Relaxed structures from a DFT study of these cases:
- the O-O pair (interstitial O) in Ru (P63/mmc); 96-site supercell
- interstitial O in Ru (P63/mmc); 96-site supercell

They can include metastable forms, forms that only their symmetry keeps from distorting, and reference structures, such as a clean host or a free molecule. Many lattices were held, and may come from another functional. Learned potentials proposed many of the starting structures, and made any amorphous part.

A supercell with O in place of Ru (1 O and 95 Ru atoms), relaxed in r2SCAN:
96
Lattice="10.8325 0 0 -5.4162 9.3812 0 0 0 12.8055" pbc="T T T"
O 0 1.564 1.067
Ru 2.743 1.564 1.067
Ru 5.416 1.56 1.067
Ru 8.089 1.564 1.067
Ru -1.372 3.939 1.067
Ru 1.372 3.939 1.067
Ru 4.064 3.91 1.067
Ru 6.769 3.91 1.067
Ru -2.705 6.256 1.067
Ru 0 6.26 1.067
Ru 2.705 6.256 1.067
Ru 5.416 6.252 1.067
Ru -4.045 8.569 1.067
Ru -1.349 8.597 1.067
Ru 1.349 8.597 1.067
Ru 4.045 8.569 1.067
Ru 1.338 0.791 3.184
Ru 4.068 0.781 3.204
Ru 6.765 0.781 3.204
Ru 9.494 0.791 3.184
Ru 0 3.109 3.184
Ru 2.703 3.124 3.188
Ru 5.416 3.129 3.208
Ru 8.13 3.124 3.188
Ru -1.356 5.478 3.204
Ru 1.356 5.478 3.204
Ru 4.064 5.472 3.208
Ru 6.769 5.472 3.208
Ru -2.704 7.813 3.204
Ru 0 7.818 3.208
Ru 2.704 7.813 3.204
Ru 5.416 7.824 3.188
Ru 0 1.564 5.327
Ru 2.702 1.559 5.322
Ru 5.416 1.564 5.342
Ru 8.13 1.559 5.322
Ru -1.348 3.906 5.322
Ru 1.348 3.906 5.322
Ru 4.058 3.906 5.336
Ru 6.775 3.906 5.336
Ru -2.709 6.254 5.342
Ru 0 6.253 5.337
Ru 2.709 6.254 5.342
Ru 5.416 6.259 5.336
Ru -4.061 8.606 5.322
Ru -1.355 8.6 5.337
Ru 1.355 8.6 5.337
Ru 4.061 8.606 5.322
Ru 1.356 0.781 7.47
Ru 4.058 0.784 7.47
Ru 6.774 0.784 7.47
Ru 9.477 0.781 7.47
Ru 0 3.129 7.47
Ru 2.703 3.124 7.47
Ru 5.416 3.129 7.47
Ru 8.13 3.124 7.47
Ru -1.354 5.468 7.47
Ru 1.354 5.468 7.47
Ru 4.064 5.472 7.47
Ru 6.769 5.472 7.47
Ru -2.712 7.82 7.47
Ru 0 7.818 7.47
Ru 2.712 7.82 7.47
Ru 5.416 7.824 7.47
Ru 0 1.564 9.612
Ru 2.702 1.559 9.617
Ru 5.416 1.564 9.598
Ru 8.13 1.559 9.617
Ru -1.348 3.906 9.617
Ru 1.348 3.906 9.617
Ru 4.058 3.906 9.604
Ru 6.775 3.906 9.604
Ru -2.709 6.254 9.598
Ru 0 6.253 9.603
Ru 2.709 6.254 9.598
Ru 5.416 6.259 9.604
Ru -4.061 8.606 9.617
Ru -1.355 8.6 9.603
Ru 1.355 8.6 9.603
Ru 4.061 8.606 9.617
Ru 4.068 0.781 11.736
Ru 6.765 0.781 11.736
Ru 5.416 3.129 11.731
Ru -1.356 5.478 11.736
Ru 1.356 5.478 11.736
Ru 4.064 5.472 11.731
Ru 6.769 5.472 11.731
Ru -2.704 7.813 11.736
Ru 0 7.818 11.731
Ru 2.704 7.813 11.736
Ru 1.338 0.791 11.756
Ru 9.494 0.791 11.756
Ru 0 3.109 11.756
Ru 2.703 3.124 11.752
Ru 8.13 3.124 11.752
Ru 5.416 7.824 11.752

A supercell with O in place of Ru (1 O and 95 Ru atoms), relaxed in r2SCAN:
96
Lattice="10.8325 0 0 -5.4162 9.3812 0 0 0 12.8055" pbc="T T T"
Ru 2.743 1.564 1.048
Ru 8.09 1.564 1.048
Ru -1.372 3.938 1.048
Ru 1.372 3.938 1.048
Ru -4.045 8.569 1.048
Ru 4.045 8.569 1.048
Ru 5.416 1.559 1.07
Ru 4.063 3.909 1.064
Ru 6.769 3.909 1.064
Ru -2.704 6.257 1.07
Ru 0 6.255 1.067
Ru 2.704 6.257 1.07
Ru 5.416 6.253 1.064
Ru -1.354 8.599 1.067
Ru 1.354 8.599 1.067
O 0 1.564 2.061
Ru 1.397 0.757 3.2
Ru 4.055 0.78 3.201
Ru 6.777 0.78 3.201
Ru 9.435 0.757 3.2
Ru 2.716 3.132 3.188
Ru 5.416 3.129 3.206
Ru 8.116 3.132 3.188
Ru 0 3.177 3.2
Ru -1.349 5.467 3.201
Ru 1.349 5.467 3.201
Ru 4.064 5.472 3.206
Ru 6.769 5.472 3.206
Ru -2.71 7.825 3.201
Ru 0 7.818 3.208
Ru 2.71 7.825 3.201
Ru 5.416 7.808 3.188
Ru 2.706 1.563 5.327
Ru 5.416 1.564 5.339
Ru 8.127 1.563 5.327
Ru -1.353 3.907 5.327
Ru 1.353 3.907 5.327
Ru 4.06 3.907 5.341
Ru 6.773 3.907 5.341
Ru -2.708 6.254 5.339
Ru 0 6.254 5.341
Ru 2.708 6.254 5.339
Ru 5.416 6.257 5.341
Ru -4.063 8.602 5.327
Ru -1.354 8.599 5.341
Ru 1.354 8.599 5.341
Ru 4.063 8.602 5.327
Ru 0 1.564 5.372
Ru 1.357 0.78 7.477
Ru 4.06 0.783 7.467
Ru 6.773 0.783 7.467
Ru 9.475 0.78 7.477
Ru 0 3.131 7.477
Ru 2.706 3.126 7.492
Ru 5.416 3.128 7.469
Ru 8.126 3.126 7.492
Ru -1.353 5.47 7.467
Ru 1.353 5.47 7.467
Ru 4.063 5.472 7.469
Ru 6.769 5.472 7.469
Ru -2.71 7.819 7.467
Ru 0 7.818 7.472
Ru 2.71 7.819 7.467
Ru 5.416 7.82 7.492
Ru 0 1.564 9.628
Ru 2.705 1.559 9.608
Ru 5.416 1.565 9.6
Ru 8.127 1.559 9.608
Ru -1.349 3.908 9.608
Ru 1.349 3.908 9.608
Ru 4.062 3.909 9.609
Ru 6.77 3.909 9.609
Ru -2.709 6.254 9.6
Ru 0 6.253 9.604
Ru 2.709 6.254 9.6
Ru 5.416 6.254 9.609
Ru -4.06 8.604 9.608
Ru -1.355 8.6 9.604
Ru 1.355 8.6 9.604
Ru 4.06 8.604 9.608
Ru 1.334 0.793 11.741
Ru 4.068 0.779 11.733
Ru 6.764 0.779 11.733
Ru 9.498 0.793 11.741
Ru 0 3.104 11.741
Ru 5.416 3.128 11.733
Ru -1.355 5.479 11.733
Ru 1.355 5.479 11.733
Ru 4.063 5.472 11.733
Ru 6.769 5.472 11.733
Ru -2.703 7.814 11.733
Ru 0 7.818 11.738
Ru 2.703 7.814 11.733
Ru 2.702 3.124 11.75
Ru 8.13 3.124 11.75
Ru 5.416 7.825 11.75

A supercell with O in place of Ru (1 O and 95 Ru atoms), relaxed in r2SCAN:
96
Lattice="10.8325 0 0 -5.4162 9.3812 0 0 0 12.8055" pbc="T T T"
O 0.779 1.114 0.804
Ru 2.705 1.582 1.081
Ru 5.453 1.563 1.066
Ru 8.134 1.559 1.069
Ru -1.345 3.902 1.069
Ru 1.359 3.942 1.069
Ru 4.058 3.891 1.069
Ru 6.767 3.911 1.067
Ru -2.69 6.223 1.066
Ru -0.002 6.261 1.068
Ru 2.705 6.256 1.067
Ru 5.43 6.267 1.069
Ru -4.08 8.593 1.081
Ru -1.338 8.59 1.07
Ru 1.347 8.597 1.068
Ru 4.036 8.578 1.069
Ru 4.072 0.791 3.192
Ru 6.772 0.779 3.203
Ru 9.492 0.801 3.208
Ru -0.01 3.106 3.208
Ru 2.695 3.132 3.203
Ru 5.419 3.126 3.204
Ru 8.131 3.123 3.19
Ru -1.351 5.472 3.203
Ru 1.355 5.48 3.207
Ru 4.068 5.469 3.2
Ru 6.773 5.47 3.204
Ru -2.711 7.805 3.192
Ru -0.003 7.819 3.207
Ru 2.701 7.813 3.207
Ru 5.406 7.826 3.203
Ru 1.344 0.788 3.254
Ru -0.001 1.564 5.331
Ru 2.709 1.562 5.331
Ru 5.417 1.561 5.336
Ru 8.128 1.56 5.329
Ru -1.349 3.908 5.329
Ru 1.351 3.91 5.333
Ru 4.061 3.908 5.336
Ru 6.773 3.907 5.336
Ru -2.706 6.254 5.336
Ru -0.001 6.254 5.334
Ru 2.712 6.252 5.338
Ru 5.417 6.256 5.336
Ru -4.061 8.599 5.331
Ru -1.355 8.6 5.334
Ru 1.354 8.6 5.334
Ru 4.06 8.601 5.333
Ru 1.356 0.781 7.475
Ru 4.062 0.781 7.472
Ru 6.771 0.784 7.47
Ru 9.477 0.782 7.472
Ru -0.001 3.128 7.472
Ru 2.705 3.126 7.461
Ru 5.418 3.126 7.47
Ru 8.128 3.125 7.469
Ru -1.356 5.471 7.47
Ru 1.354 5.473 7.47
Ru 4.064 5.471 7.468
Ru 6.772 5.472 7.47
Ru -2.707 7.818 7.472
Ru -0.002 7.819 7.47
Ru 2.708 7.817 7.47
Ru 5.415 7.821 7.461
Ru 0.001 1.563 9.607
Ru 2.715 1.567 9.604
Ru 5.415 1.562 9.602
Ru 8.126 1.561 9.613
Ru -1.351 3.909 9.613
Ru 1.354 3.911 9.607
Ru 4.059 3.912 9.6
Ru 6.773 3.907 9.606
Ru -2.707 6.256 9.602
Ru -0.001 6.255 9.603
Ru 2.712 6.252 9.6
Ru 5.412 6.255 9.6
Ru -4.062 8.592 9.604
Ru -1.356 8.601 9.609
Ru 1.353 8.6 9.603
Ru 4.061 8.598 9.607
Ru 1.344 0.787 11.709
Ru 4.074 0.786 11.742
Ru 6.769 0.78 11.737
Ru 9.473 0.801 11.721
Ru -0.019 3.122 11.721
Ru 2.699 3.144 11.732
Ru 5.416 3.128 11.737
Ru 8.13 3.124 11.749
Ru -1.353 5.474 11.737
Ru 1.353 5.481 11.733
Ru 4.067 5.47 11.742
Ru 6.769 5.472 11.737
Ru -2.706 7.805 11.742
Ru -0.004 7.82 11.732
Ru 2.7 7.814 11.733
Ru 5.397 7.817 11.732

A supercell with interstitial O (1 O and 96 Ru atoms), relaxed in r2SCAN:
97
Lattice="10.8325 0 0 -5.4162 9.3812 0 0 0 12.8055" pbc="T T T"
Ru 5.236 1.459 1.009
Ru 8.305 1.459 1.009
Ru 6.77 4.117 1.009
Ru -0.002 1.556 1.064
Ru 2.71 1.556 1.064
Ru -1.324 3.926 1.051
Ru 1.354 3.901 1.071
Ru 4.032 3.926 1.051
Ru -2.715 6.256 1.064
Ru -0.007 6.258 1.071
Ru 2.715 6.258 1.071
Ru 5.423 6.256 1.064
Ru -4.062 8.599 1.064
Ru -1.359 8.604 1.064
Ru 1.354 8.565 1.051
Ru 4.068 8.604 1.064
O 6.77 2.345 1.859
Ru 1.354 0.787 3.203
Ru 4.033 0.765 3.234
Ru 9.507 0.765 3.234
Ru -0.008 3.131 3.206
Ru 2.716 3.131 3.206
Ru -1.355 5.463 3.206
Ru 1.354 5.472 3.201
Ru 4.063 5.463 3.206
Ru 6.77 5.506 3.234
Ru -2.704 7.815 3.203
Ru 0.007 7.823 3.206
Ru 2.701 7.823 3.206
Ru 5.412 7.815 3.203
Ru 6.77 0.692 3.261
Ru 5.338 3.172 3.261
Ru 8.202 3.172 3.261
Ru 0.005 1.562 5.343
Ru 2.703 1.562 5.343
Ru 5.408 1.559 5.349
Ru 8.133 1.559 5.349
Ru -1.346 3.914 5.349
Ru 1.354 3.91 5.337
Ru 4.054 3.914 5.349
Ru 6.77 3.918 5.349
Ru -2.707 6.259 5.343
Ru 0.001 6.254 5.337
Ru 2.707 6.254 5.337
Ru 5.415 6.259 5.343
Ru -4.062 8.599 5.33
Ru -1.357 8.596 5.343
Ru 1.354 8.59 5.349
Ru 4.066 8.596 5.343
Ru 1.354 0.778 7.471
Ru 4.06 0.78 7.473
Ru 6.77 0.78 7.475
Ru 9.481 0.78 7.473
Ru 0.001 3.131 7.469
Ru 2.707 3.131 7.469
Ru 5.415 3.128 7.475
Ru 8.126 3.128 7.475
Ru -1.35 5.472 7.469
Ru 1.354 5.472 7.467
Ru 4.059 5.472 7.469
Ru 6.77 5.475 7.473
Ru -2.712 7.82 7.471
Ru 0.002 7.815 7.469
Ru 2.706 7.815 7.469
Ru 5.42 7.82 7.471
Ru 0.007 1.565 9.598
Ru 2.701 1.565 9.598
Ru 5.416 1.563 9.606
Ru 8.125 1.563 9.606
Ru -1.352 3.91 9.609
Ru 1.354 3.914 9.602
Ru 4.061 3.91 9.609
Ru 6.77 3.909 9.606
Ru -2.703 6.259 9.598
Ru 0.004 6.252 9.602
Ru 2.704 6.252 9.602
Ru 5.411 6.259 9.598
Ru -4.062 8.599 9.603
Ru -1.356 8.593 9.598
Ru 1.354 8.598 9.609
Ru 4.064 8.593 9.598
Ru 1.354 0.78 11.73
Ru 4.045 0.772 11.704
Ru 6.77 0.777 11.729
Ru 9.496 0.772 11.704
Ru 0.004 3.13 11.73
Ru 2.704 3.13 11.73
Ru 5.412 3.129 11.729
Ru 8.128 3.129 11.729
Ru -1.35 5.475 11.73
Ru 1.354 5.472 11.746
Ru 4.058 5.475 11.73
Ru 6.77 5.492 11.704
Ru -2.709 7.818 11.73
Ru 0 7.813 11.73
Ru 2.708 7.813 11.73
Ru 5.418 7.818 11.73

A supercell with interstitial O (1 O and 96 Ru atoms), relaxed in r2SCAN:
97
Lattice="10.8325 0 0 -5.4162 9.3812 0 0 0 12.8055" pbc="T T T"
Ru -0.007 1.567 1.063
Ru 2.715 1.567 1.063
Ru 5.424 1.567 1.061
Ru 8.116 1.567 1.061
Ru -1.361 3.914 1.061
Ru 1.354 3.917 1.059
Ru 4.069 3.914 1.061
Ru 6.77 3.909 1.057
Ru -2.707 6.245 1.061
Ru 5.415 6.245 1.061
Ru 0 6.254 1.067
Ru 2.708 6.254 1.067
Ru -4.062 8.592 1.063
Ru -1.347 8.596 1.059
Ru 1.354 8.599 1.067
Ru 4.055 8.596 1.059
Ru 1.354 0.782 3.162
Ru 4.09 0.77 3.167
Ru 6.77 0.782 3.198
Ru 9.451 0.77 3.167
Ru 5.424 3.132 3.193
Ru 8.116 3.132 3.193
Ru -0.004 3.157 3.167
Ru 2.712 3.157 3.167
Ru -1.354 5.472 3.198
Ru 1.354 5.474 3.194
Ru 4.062 5.472 3.198
Ru 6.77 5.463 3.193
Ru -2.684 7.8 3.167
Ru 0.001 7.817 3.194
Ru 2.707 7.817 3.194
Ru 5.392 7.8 3.167
Ru -0.161 1.656 5.208
Ru 2.869 1.656 5.208
Ru -4.062 8.414 5.208
Ru 5.419 1.555 5.332
Ru 8.121 1.555 5.332
Ru -1.348 3.915 5.332
Ru 1.354 3.914 5.331
Ru 4.057 3.915 5.332
Ru 6.77 3.909 5.338
Ru -2.7 6.256 5.332
Ru -0.002 6.253 5.338
Ru 2.711 6.253 5.338
Ru 5.408 6.256 5.332
Ru -1.35 8.597 5.331
Ru 1.354 8.602 5.338
Ru 4.058 8.597 5.331
O 1.354 0.782 5.972
Ru 4.068 0.788 7.492
Ru 6.77 0.786 7.468
Ru 9.472 0.788 7.492
Ru -0.009 3.129 7.492
Ru 2.717 3.129 7.492
Ru 5.412 3.124 7.466
Ru 8.129 3.124 7.466
Ru -1.358 5.47 7.468
Ru 1.354 5.468 7.468
Ru 4.066 5.47 7.468
Ru 6.77 5.478 7.466
Ru -2.711 7.809 7.492
Ru -0.004 7.82 7.468
Ru 2.712 7.82 7.468
Ru 5.419 7.809 7.492
Ru 1.354 0.782 7.848
Ru 5.418 1.562 9.606
Ru 8.123 1.562 9.606
Ru -1.353 3.911 9.606
Ru 1.354 3.917 9.613
Ru 4.061 3.911 9.606
Ru 6.77 3.909 9.592
Ru -2.706 6.254 9.606
Ru 0.002 6.255 9.6
Ru 2.707 6.255 9.6
Ru 5.414 6.254 9.606
Ru -1.347 8.595 9.613
Ru 1.354 8.598 9.6
Ru 4.055 8.595 9.613
Ru -0.06 1.598 9.684
Ru 2.768 1.598 9.684
Ru -4.062 8.53 9.684
Ru 1.354 0.782 11.746
Ru 4.076 0.777 11.75
Ru 6.77 0.781 11.738
Ru 9.465 0.777 11.75
Ru -0.003 3.141 11.75
Ru 2.711 3.141 11.75
Ru 5.418 3.128 11.729
Ru 8.123 3.128 11.729
Ru -1.353 5.473 11.738
Ru 1.354 5.477 11.74
Ru 4.061 5.473 11.738
Ru 6.77 5.47 11.729
Ru -2.697 7.808 11.75
Ru 0.004 7.816 11.74
Ru 2.704 7.816 11.74
Ru 5.405 7.808 11.75

A supercell with interstitial O and interstitial O (2 O and 96 Ru atoms), relaxed in r2SCAN:
98
Lattice="10.8325 0 0 -5.4162 9.3812 0 0 0 12.8055" pbc="T T T"
Ru -0.135 1.642 0.925
Ru 2.843 1.642 0.925
Ru -4.062 8.443 0.925
Ru 5.43 1.562 1.063
Ru 8.111 1.562 1.063
Ru -1.359 3.921 1.063
Ru 1.354 3.92 1.066
Ru 4.068 3.921 1.063
Ru 6.77 3.909 1.07
Ru -2.7 6.243 1.063
Ru 5.408 6.243 1.063
Ru 0.001 6.254 1.074
Ru 2.708 6.254 1.074
Ru -1.344 8.594 1.066
Ru 1.354 8.599 1.074
Ru 4.053 8.594 1.066
Ru 1.354 0.782 2.57
Ru 4.088 0.789 3.175
Ru 6.77 0.787 3.206
Ru 9.453 0.789 3.175
Ru -0.019 3.146 3.175
Ru 2.727 3.146 3.175
Ru 5.419 3.128 3.207
Ru 8.122 3.128 3.207
Ru -1.358 5.47 3.206
Ru 1.354 5.47 3.199
Ru 4.067 5.47 3.206
Ru 6.77 5.47 3.207
Ru -2.701 7.792 3.175
Ru -0.002 7.819 3.199
Ru 2.71 7.819 3.199
Ru 5.409 7.792 3.175
O 1.354 0.782 4.358
Ru -0.149 1.649 5.336
Ru 2.857 1.649 5.336
Ru 5.419 1.558 5.336
Ru 8.122 1.558 5.336
Ru -1.35 3.914 5.336
Ru 1.354 3.922 5.336
Ru 4.058 3.914 5.336
Ru 6.77 3.909 5.336
Ru -2.702 6.255 5.336
Ru -0.001 6.254 5.336
Ru 2.709 6.254 5.336
Ru 5.41 6.255 5.336
Ru -4.062 8.428 5.336
Ru -1.343 8.593 5.336
Ru 1.354 8.6 5.336
Ru 4.051 8.593 5.336
O 1.354 0.782 6.313
Ru 4.088 0.789 7.496
Ru 6.77 0.787 7.465
Ru 9.453 0.789 7.496
Ru -0.019 3.146 7.496
Ru 2.727 3.146 7.496
Ru 5.419 3.128 7.464
Ru 8.122 3.128 7.464
Ru -1.358 5.47 7.465
Ru 1.354 5.47 7.473
Ru 4.067 5.47 7.465
Ru 6.77 5.47 7.464
Ru -2.701 7.792 7.496
Ru -0.002 7.819 7.473
Ru 2.71 7.819 7.473
Ru 5.409 7.792 7.496
Ru 1.354 0.782 8.101
Ru 5.43 1.562 9.609
Ru 8.111 1.562 9.609
Ru -1.359 3.921 9.609
Ru 1.354 3.92 9.606
Ru 4.068 3.921 9.609
Ru 6.77 3.909 9.601
Ru -2.7 6.243 9.609
Ru 5.408 6.243 9.609
Ru 0.001 6.254 9.597
Ru 2.708 6.254 9.597
Ru -1.344 8.594 9.606
Ru 1.354 8.599 9.597
Ru 4.053 8.594 9.606
Ru -0.135 1.642 9.746
Ru 2.843 1.642 9.746
Ru -4.062 8.443 9.746
Ru 4.119 0.749 11.738
Ru 9.421 0.749 11.738
Ru 1.354 0.782 11.738
Ru 6.77 0.779 11.738
Ru 5.423 3.131 11.738
Ru 8.118 3.131 11.738
Ru 0 3.193 11.738
Ru 2.708 3.193 11.738
Ru -1.352 5.474 11.738
Ru 1.354 5.479 11.738
Ru 4.06 5.474 11.738
Ru 6.77 5.465 11.738
Ru -2.651 7.785 11.738
Ru 0.005 7.815 11.738
Ru 2.703 7.815 11.738
Ru 5.359 7.785 11.738

A supercell with interstitial O and interstitial O (2 O and 96 Ru atoms), relaxed in r2SCAN:
98
Lattice="10.8325 0 0 -5.4162 9.3812 0 0 0 12.8055" pbc="T T T"
Ru -1.34 8.599 1.045
Ru 4.048 8.599 1.045
Ru -0.014 1.577 1.055
Ru 2.722 1.577 1.055
Ru 5.429 1.574 1.06
Ru 8.112 1.574 1.06
Ru -1.363 3.918 1.06
Ru 1.354 3.922 1.054
Ru 4.071 3.918 1.06
Ru 6.77 3.911 1.059
Ru -2.704 6.246 1.058
Ru 5.412 6.246 1.058
Ru 0.001 6.256 1.075
Ru 2.707 6.256 1.075
Ru -4.062 8.597 1.066
Ru 1.354 8.603 1.065
Ru 1.354 0.837 3.111
Ru -2.646 7.797 3.127
Ru 5.354 7.797 3.127
Ru 4.103 0.781 3.151
Ru 6.77 0.79 3.193
Ru 9.438 0.781 3.151
Ru 5.427 3.142 3.194
Ru 8.114 3.142 3.194
Ru -0.006 3.176 3.151
Ru 2.714 3.176 3.151
Ru -1.357 5.484 3.198
Ru 1.354 5.48 3.2
Ru 4.066 5.484 3.198
Ru 6.77 5.476 3.188
Ru 0.003 7.825 3.189
Ru 2.705 7.825 3.189
Ru -4.062 8.508 5.008
Ru -0.212 1.693 5.172
Ru 2.92 1.693 5.172
Ru 5.434 1.558 5.332
Ru 8.107 1.558 5.332
Ru -1.355 3.939 5.334
Ru 1.354 3.909 5.327
Ru 4.063 3.939 5.334
Ru 6.77 3.928 5.339
Ru -2.705 6.277 5.308
Ru -0.003 6.256 5.338
Ru 2.711 6.256 5.338
Ru 5.413 6.277 5.308
Ru -1.328 8.599 5.312
Ru 1.354 8.608 5.334
Ru 4.036 8.599 5.312
O 1.354 0.925 5.859
O -4.062 8.456 6.946
Ru 4.089 0.782 7.494
Ru 6.77 0.774 7.472
Ru 9.452 0.782 7.494
Ru -0.004 3.104 7.497
Ru 2.712 3.104 7.497
Ru 5.413 3.125 7.467
Ru 8.127 3.125 7.467
Ru -1.353 5.442 7.471
Ru 4.061 5.442 7.471
Ru 1.354 5.454 7.466
Ru 6.77 5.472 7.478
Ru 0.018 7.823 7.473
Ru 2.69 7.823 7.473
Ru -2.496 7.689 7.634
Ru 5.204 7.689 7.634
Ru 1.354 0.874 7.797
Ru 5.419 1.556 9.616
Ru 8.121 1.556 9.616
Ru -1.351 3.897 9.607
Ru 1.354 3.905 9.617
Ru 4.059 3.897 9.607
Ru 6.77 3.902 9.606
Ru 0.011 6.239 9.612
Ru 2.698 6.239 9.612
Ru 1.354 8.592 9.612
Ru -0.062 1.584 9.679
Ru 2.771 1.584 9.679
Ru -2.702 6.205 9.655
Ru 5.41 6.205 9.655
Ru -4.062 8.545 9.695
Ru -1.314 8.6 9.655
Ru 4.022 8.6 9.655
Ru 1.354 0.784 11.74
Ru 6.77 0.778 11.741
Ru -0.004 3.135 11.748
Ru 2.712 3.135 11.748
Ru 5.418 3.125 11.73
Ru 8.123 3.125 11.73
Ru -1.345 5.463 11.746
Ru 1.354 5.47 11.746
Ru 4.053 5.463 11.746
Ru 0.013 7.807 11.746
Ru 2.695 7.807 11.746
Ru 4.077 0.782 11.761
Ru 9.464 0.782 11.761
Ru 6.77 5.459 11.752
Ru -2.694 7.804 11.75
Ru 5.402 7.804 11.75

A supercell with interstitial O and interstitial O (2 O and 96 Ru atoms), relaxed in r2SCAN:
98
Lattice="10.8325 0 0 -5.4162 9.3812 0 0 0 12.8055" pbc="T T T"
Ru -0.032 1.595 1.022
Ru 2.74 1.595 1.022
Ru 1.354 3.93 1.04
Ru -2.706 6.24 1.044
Ru 5.415 6.24 1.044
Ru -4.062 8.611 1.039
Ru -1.331 8.603 1.037
Ru 4.04 8.603 1.037
Ru 5.426 1.574 1.052
Ru 8.115 1.574 1.052
Ru -1.365 3.923 1.051
Ru 4.073 3.923 1.051
Ru 6.77 3.912 1.053
Ru 0.006 6.256 1.059
Ru 2.702 6.256 1.059
Ru 1.354 8.603 1.062
Ru 4.099 0.779 3.149
Ru 9.441 0.779 3.149
Ru 1.354 0.995 3.052
Ru -0.017 3.185 3.142
Ru 2.725 3.185 3.142
Ru -2.577 7.764 3.096
Ru 5.285 7.764 3.096
Ru 6.77 0.788 3.19
Ru 5.423 3.143 3.19
Ru 8.117 3.143 3.19
Ru -1.363 5.487 3.192
Ru 1.354 5.486 3.19
Ru 4.072 5.487 3.192
Ru 6.77 5.473 3.196
Ru -0.002 7.83 3.19
Ru 2.71 7.83 3.19
O -4.062 8.662 3.937
Ru -0.204 1.696 5.18
Ru 2.912 1.696 5.18
Ru 5.427 1.554 5.327
Ru 8.114 1.554 5.327
Ru -1.35 3.938 5.33
Ru 1.354 3.912 5.319
Ru 4.059 3.938 5.33
Ru 6.77 3.916 5.335
Ru -2.682 6.239 5.343
Ru 5.39 6.239 5.343
Ru -0.009 6.256 5.331
Ru 2.717 6.256 5.331
Ru 1.354 8.604 5.333
Ru -1.329 8.598 5.357
Ru 4.037 8.598 5.357
Ru -4.062 8.323 5.819
O 1.354 0.858 5.856
Ru 4.073 0.79 7.489
Ru 6.77 0.778 7.467
Ru 9.468 0.79 7.489
Ru 0.001 3.109 7.486
Ru 2.708 3.109 7.486
Ru 5.416 3.122 7.462
Ru 8.125 3.122 7.462
Ru -1.346 5.448 7.479
Ru 4.054 5.448 7.479
Ru 1.354 5.462 7.458
Ru 6.77 5.465 7.486
Ru 0.009 7.819 7.477
Ru 2.699 7.819 7.477
Ru -2.578 7.727 7.605
Ru 5.286 7.727 7.605
Ru 1.354 0.784 7.764
Ru 5.418 1.558 9.604
Ru 8.123 1.558 9.604
Ru -1.351 3.899 9.599
Ru 1.354 3.908 9.601
Ru 4.059 3.899 9.599
Ru 6.77 3.901 9.598
Ru -2.701 6.216 9.636
Ru 0.006 6.246 9.598
Ru 2.703 6.246 9.598
Ru 5.409 6.216 9.636
Ru -1.328 8.6 9.638
Ru 1.354 8.596 9.606
Ru 4.036 8.6 9.638
Ru -0.043 1.577 9.651
Ru 2.752 1.577 9.651
Ru -4.062 8.53 9.662
Ru 1.354 0.787 11.74
Ru 4.077 0.783 11.738
Ru 6.77 0.781 11.736
Ru 9.464 0.783 11.738
Ru -0.004 3.141 11.728
Ru 2.712 3.141 11.728
Ru 5.418 3.126 11.724
Ru 8.123 3.126 11.724
Ru -1.346 5.468 11.737
Ru 1.354 5.474 11.731
Ru 4.055 5.468 11.737
Ru 6.77 5.461 11.74
Ru -2.695 7.809 11.745
Ru 0.011 7.812 11.736
Ru 2.697 7.812 11.736
Ru 5.404 7.809 11.745

A supercell with interstitial O and interstitial O (2 O and 96 Ru atoms), relaxed in r2SCAN:
98
Lattice="10.8325 0 0 -5.4162 9.3812 0 0 0 12.8055" pbc="T T T"
Ru 2.706 1.577 1.048
Ru 5.439 1.578 1.048
Ru -2.709 6.227 1.048
Ru -4.075 8.595 1.048
Ru -1.347 8.596 1.047
Ru -0.01 1.569 1.063
Ru 8.123 1.569 1.061
Ru -1.359 3.908 1.061
Ru 1.351 3.917 1.06
Ru 4.071 3.917 1.069
Ru 6.772 3.908 1.06
Ru 0.003 6.239 1.054
Ru 5.414 6.243 1.069
Ru 2.709 6.254 1.075
Ru 1.369 8.604 1.054
Ru 4.054 8.598 1.06
Ru 4.089 0.84 3.087
Ru -2.745 7.766 3.087
Ru 0.067 7.779 3.112
Ru 1.352 0.783 3.15
Ru 6.782 0.785 3.19
Ru 9.46 0.772 3.176
Ru -0.001 3.148 3.176
Ru 5.429 3.132 3.191
Ru 8.123 3.128 3.198
Ru 2.714 3.156 3.165
Ru -1.351 5.46 3.19
Ru 1.353 5.471 3.192
Ru 4.063 5.472 3.206
Ru 6.772 5.459 3.191
Ru 2.709 7.819 3.192
Ru 5.394 7.798 3.165
Ru -1.345 8.594 4.939
Ru -0.127 1.637 5.227
Ru 2.882 1.669 5.181
Ru -4.067 8.396 5.181
Ru 5.417 1.562 5.306
Ru 8.13 1.553 5.335
Ru -1.342 3.909 5.335
Ru 1.358 3.917 5.338
Ru 4.061 3.919 5.336
Ru 6.773 3.907 5.339
Ru 0.005 6.249 5.315
Ru -2.707 6.254 5.306
Ru 2.706 6.255 5.342
Ru 5.407 6.25 5.336
Ru 1.361 8.598 5.315
Ru 4.057 8.591 5.338
O 1.416 0.746 5.986
O -1.416 8.635 6.82
Ru 6.776 0.79 7.468
Ru 9.472 0.784 7.491
Ru -0.005 3.132 7.491
Ru 2.707 3.127 7.5
Ru 5.425 3.131 7.47
Ru 8.127 3.126 7.464
Ru -1.358 5.464 7.468
Ru 1.342 5.472 7.47
Ru 4.059 5.474 7.466
Ru 6.771 5.462 7.47
Ru 2.703 7.828 7.47
Ru 5.415 7.819 7.5
Ru 4.067 0.985 7.624
Ru -2.882 7.712 7.624
Ru 0.127 7.744 7.578
Ru 1.345 0.787 7.867
Ru 5.439 1.583 9.641
Ru 8.124 1.562 9.614
Ru -1.353 3.91 9.614
Ru 1.351 3.921 9.616
Ru 4.06 3.922 9.615
Ru 6.77 3.909 9.599
Ru -2.714 6.225 9.641
Ru 0.001 6.233 9.629
Ru 5.404 6.249 9.615
Ru 2.71 6.253 9.607
Ru 1.373 8.609 9.629
Ru 4.051 8.596 9.616
Ru -0.067 1.602 9.694
Ru 2.745 1.616 9.718
Ru -4.089 8.541 9.718
Ru -1.352 8.598 9.655
Ru 6.779 0.783 11.746
Ru 5.419 3.138 11.736
Ru 8.123 3.128 11.731
Ru -1.351 5.464 11.746
Ru 1.359 5.473 11.744
Ru 4.06 5.474 11.746
Ru 6.762 5.464 11.736
Ru 0.01 7.812 11.743
Ru 2.71 7.813 11.744
Ru 1.347 0.786 11.758
Ru 4.075 0.787 11.757
Ru 9.464 0.777 11.752
Ru -0.003 3.142 11.752
Ru 2.709 3.154 11.758
Ru -2.706 7.804 11.757
Ru 5.393 7.803 11.758
